Relaxed structures: Al0.4375Ga0.5625As/Ge on Al0.3125Ga0.6875As(110)

Each layer is strained to the substrate's lattice, and an alloy is one quasirandom cell.

Bulk Al0.4375Ga0.5625As, strained in its (110) plane (7 Al, 16 As and 9 Ga atoms), relaxed in r2SCAN+rVV10:
32
Lattice="7.9988 0 0 0 11.312 0 0 0 8.0045" pbc="T T T"
As 1.997 4.24 1.001
As 6.002 4.238 1
Ga 4.002 5.65 0.998
Al -0.001 5.655 0.999
As 2 9.898 1.002
As 5.999 9.895 1.001
Al 4.002 11.31 1.001
Al 7.996 11.31 1
As 0.001 1.415 3
As 3.999 1.413 3.001
Al 2.002 2.829 3.004
Ga 5.997 2.827 3.006
As 0.001 7.069 3.001
As 3.999 7.069 3.003
Al 1.999 8.483 3.003
Al 6 8.478 3.001
Ga 4.002 0.007 5.006
Ga 7.996 0.007 5.006
As 2 4.244 5.001
As 5.999 4.242 5.003
Ga 4.001 5.654 5.006
Ga 7.997 5.656 5.007
As 2.001 9.899 5.002
As 5.998 9.897 5
As 0 1.417 7.007
As 3.999 1.415 7.006
Ga 2.002 2.833 6.998
Ga 5.997 2.829 6.999
As 0.001 7.071 7.005
As 3.997 7.071 7.003
Al 1.998 8.49 7.003
Ga 5.998 8.482 6.999

A superlattice of the two layers (14 Al, 32 As, 18 Ga and 64 Ge atoms), relaxed in r2SCAN:
128
Lattice="7.9988 0 0 0 11.312 0 0 0 31.9907" pbc="T T T"
As 2.005 4.19 1.021
As 5.995 4.193 1.022
Al 0.002 5.611 1.006
Ga 4 5.632 0.973
As 1.999 9.843 1.025
As 5.999 9.841 1.025
Al 4.001 11.268 1.003
Al 7.997 11.27 1.005
As 0.003 1.334 3.028
As 3.998 1.33 3.029
Al 2.003 2.743 3.01
Ga 5.997 2.742 3.011
As 0.001 6.987 3.03
As 3.999 6.985 3.024
Al 2.001 8.392 3.011
Al 5.998 8.389 3.012
As 2.001 4.167 5.002
As 5.999 4.166 5.005
Ga -0.001 5.579 5.027
Ga 4.001 5.58 5.023
As 2.001 9.823 5.001
As 5.999 9.822 5.002
Ga 4.001 11.24 5.028
Ga 7.997 11.241 5.027
As 0 1.341 7.022
As 3.999 1.34 7.022
Ga 2.001 2.757 7.001
Ga 5.997 2.753 7.002
As 0.002 6.997 7.019
As 3.996 6.996 7.016
Al 1.999 8.413 7.001
Ga 5.998 8.407 7.001
As 1.997 4.166 9.002
As 6.002 4.166 9.001
Al 0 5.58 9.012
Ga 4.001 5.575 9.012
As 2 9.823 8.998
As 5.999 9.822 9.001
Al 4.001 11.232 9.014
Al 7.997 11.233 9.014
As 0.002 1.338 11.01
As 3.998 1.336 11.012
Al 2.001 2.75 10.997
Ga 5.998 2.748 10.997
As 0 6.993 11.011
As 3.999 6.995 11.012
Al 1.999 8.404 10.991
Al 6 8.401 10.995
As 2 4.158 12.988
As 5.999 4.154 12.989
Ga 4.002 5.565 13.005
Ga 7.996 5.564 13.007
As 2.001 9.817 12.981
As 5.999 9.813 12.986
Ga 4.003 11.229 13.012
Ga 7.995 11.229 13.01
As 0.001 1.373 14.986
As 3.999 1.373 14.987
Ga 2 2.807 15.031
Ga 5.999 2.803 15.032
As 4.005 7.025 14.981
As 7.993 7.025 14.982
Al 2 8.444 15.001
Ga 5.999 8.465 15.032
Ge 0.004 0.024 17.039
Ge 3.995 0.024 17.04
Ge 2 4.27 16.975
Ge 5.999 4.269 16.975
Ge -0.001 5.68 17.038
Ge 4 5.68 17.038
Ge 2 9.922 16.965
Ge 5.999 9.93 16.976
Ge 4.001 1.505 18.993
Ge 7.998 1.505 18.993
Ge 2 2.917 19.007
Ge 5.999 2.919 19.009
Ge 0.002 7.163 18.993
Ge 3.997 7.163 18.993
Ge 2 8.58 19.005
Ge 5.999 8.574 19.006
Ge 0 0.079 20.989
Ge 3.999 0.079 20.989
Ge 2 4.322 21.007
Ge 5.999 4.323 21.008
Ge 0 5.736 20.989
Ge 3.999 5.736 20.989
Ge 2 9.977 21.008
Ge 5.999 9.977 21.006
Ge 0 1.493 22.989
Ge 3.999 1.493 22.989
Ge 2 2.907 23.003
Ge 5.999 2.907 23.004
Ge 0 7.149 22.989
Ge 3.999 7.149 22.99
Ge 2 8.563 23.004
Ge 5.999 8.563 23.003
Ge 0 0.08 24.989
Ge 3.999 0.08 24.988
Ge 1.999 4.321 25.002
Ge 5.999 4.321 25.003
Ge 0 5.736 24.988
Ge 3.999 5.735 24.989
Ge 2 9.978 25.002
Ge 5.999 9.978 25.001
Ge 0 1.494 26.986
Ge 3.999 1.495 26.985
Ge 1.999 2.909 27.003
Ge 5.999 2.909 27.004
Ge 0 7.152 26.984
Ge 3.999 7.152 26.985
Ge 1.999 8.566 27.003
Ge 5.999 8.566 27.002
Ge 0 0.097 28.99
Ge 3.999 0.099 28.988
Ge 1.997 4.337 28.998
Ge 6.001 4.337 29
Ge 3.999 5.746 28.984
Ge 0 5.753 28.985
Ge 2.001 9.995 28.998
Ge 5.997 9.995 28.997
Ge 2 2.85 30.946
Ge 5.998 2.851 30.949
Ge 1.995 8.505 30.946
Ge 6.003 8.505 30.945
Ge 4 1.44 31.029
Ge 7.998 1.441 31.031
Ge 4 7.099 31.017
Ge 7.997 7.091 31.029
